Relaxed structures: P-3m1 MgBr2(0001) on I4/m Ga2Te5(100)

4 cells of MgBr2(0001) on 1 of Ga2Te5(100), with [1-100] along [001]; the film is strained by +4.8% and +3.6% in the plane and −2.8% along its normal. The learned potential PET-MAD placed the film on the substrate, for up to three pairs of terminations. DFT then relaxed up to 6 Å on each side of the interface, with the rest of the substrate held and the rest of the film rigid, and the same atoms of each slab alone.

The interface (24 Br, 12 Ga, 12 Mg and 30 Te atoms), relaxed in r2SCAN+rVV10:
78
Lattice="6.8613 0 0 0 8.0161 0 0 0 56" pbc="T T F"
Te 6.859 6.47 7.371
Te 3.429 1.285 7.453
Ga 1.668 7.83 8.778
Ga 5.191 7.83 8.779
Te 3.432 3.82 9.056
Te 6.86 1.382 10.165
Te 3.429 6.614 10.376
Te 0 5.334 11.327
Te 3.429 2.45 11.468
Te 0 0 12.815
Ga 1.715 4.008 12.815
Ga 5.146 4.008 12.815
Te 3.431 5.493 14.178
Te 0 2.644 14.3
Te 3.431 1.364 15.338
Te 0 6.531 15.459
Ga 1.715 0 16.823
Ga 5.146 0 16.823
Te 3.431 4.008 16.823
Te 0 1.485 18.186
Te 3.431 6.652 18.308
Te 0 5.372 19.346
Te 3.431 2.523 19.467
Te 0 0 20.831
Ga 1.715 4.008 20.831
Ga 5.146 4.008 20.831
Te 3.431 5.493 22.194
Te 0 2.644 22.316
Te 3.431 1.364 23.354
Te 0 6.531 23.475
Ga 1.715 0 24.839
Ga 5.146 0 24.839
Te 3.431 4.008 24.839
Te 0.001 1.538 26.207
Te 3.431 6.684 26.332
Te 0.004 5.406 27.263
Te 3.433 2.6 27.484
Te 0.004 0.172 28.613
Ga 1.768 4.182 28.856
Ga 5.103 4.176 28.854
Te 0.005 2.713 30.198
Te 3.44 5.581 30.227
Br 5.58 0.929 33.524
Br 2.174 2.949 33.519
Br 5.613 4.958 33.522
Br 2.138 6.985 33.54
Mg 3.307 4.958 34.944
Mg 3.302 0.953 34.979
Mg 6.743 2.95 34.958
Mg 6.733 6.959 34.989
Br 1.011 0.96 36.42
Br 4.457 2.957 36.401
Br 1.031 4.95 36.41
Br 4.443 6.951 36.411
Br 3.34 0.943 39.651
Br 6.771 2.947 39.651
Br 3.34 4.951 39.651
Br 6.771 6.955 39.651
Mg 1.056 0.943 41.09
Mg 4.487 2.947 41.09
Mg 1.056 4.951 41.09
Mg 4.487 6.955 41.09
Br 5.632 0.942 42.53
Br 2.201 2.946 42.53
Br 5.632 4.95 42.53
Br 2.201 6.954 42.53
Br 3.328 0.943 45.73
Br 6.759 2.946 45.73
Br 3.328 4.95 45.73
Br 6.759 6.955 45.73
Mg 1.041 0.944 47.168
Mg 4.471 2.947 47.168
Mg 1.041 4.952 47.168
Mg 4.471 6.956 47.168
Br 5.618 0.942 48.615
Br 2.187 2.946 48.615
Br 5.618 4.95 48.615
Br 2.187 6.954 48.615

The strained slab of P-3m1 MgBr2(0001) alone (24 Br and 12 Mg atoms), relaxed in r2SCAN+rVV10:
36
Lattice="6.8613 0 0 0 8.0161 0 0 0 28.8" pbc="T T F"
Br 5.604 0.936 6.839
Br 2.173 2.944 6.837
Br 5.605 4.942 6.839
Br 2.174 6.95 6.838
Mg 3.318 0.942 8.286
Mg 6.749 2.942 8.287
Mg 3.318 4.949 8.285
Mg 6.748 6.951 8.286
Br 1.034 0.934 9.726
Br 4.465 2.943 9.727
Br 1.034 4.944 9.725
Br 4.464 6.951 9.727
Br 3.347 0.937 12.999
Br 6.778 2.941 12.999
Br 3.347 4.945 12.999
Br 6.778 6.949 12.999
Mg 1.063 0.937 14.438
Mg 4.494 2.941 14.438
Mg 1.063 4.945 14.438
Mg 4.494 6.949 14.438
Br 5.639 0.936 15.878
Br 2.208 2.94 15.878
Br 5.639 4.944 15.878
Br 2.208 6.948 15.878
Br 3.336 0.937 19.078
Br 6.766 2.941 19.078
Br 3.336 4.945 19.078
Br 6.766 6.949 19.078
Mg 1.048 0.938 20.516
Mg 4.479 2.942 20.516
Mg 1.048 4.946 20.516
Mg 4.479 6.95 20.516
Br 5.625 0.936 21.963
Br 2.195 2.94 21.963
Br 5.625 4.944 21.963
Br 2.195 6.948 21.963
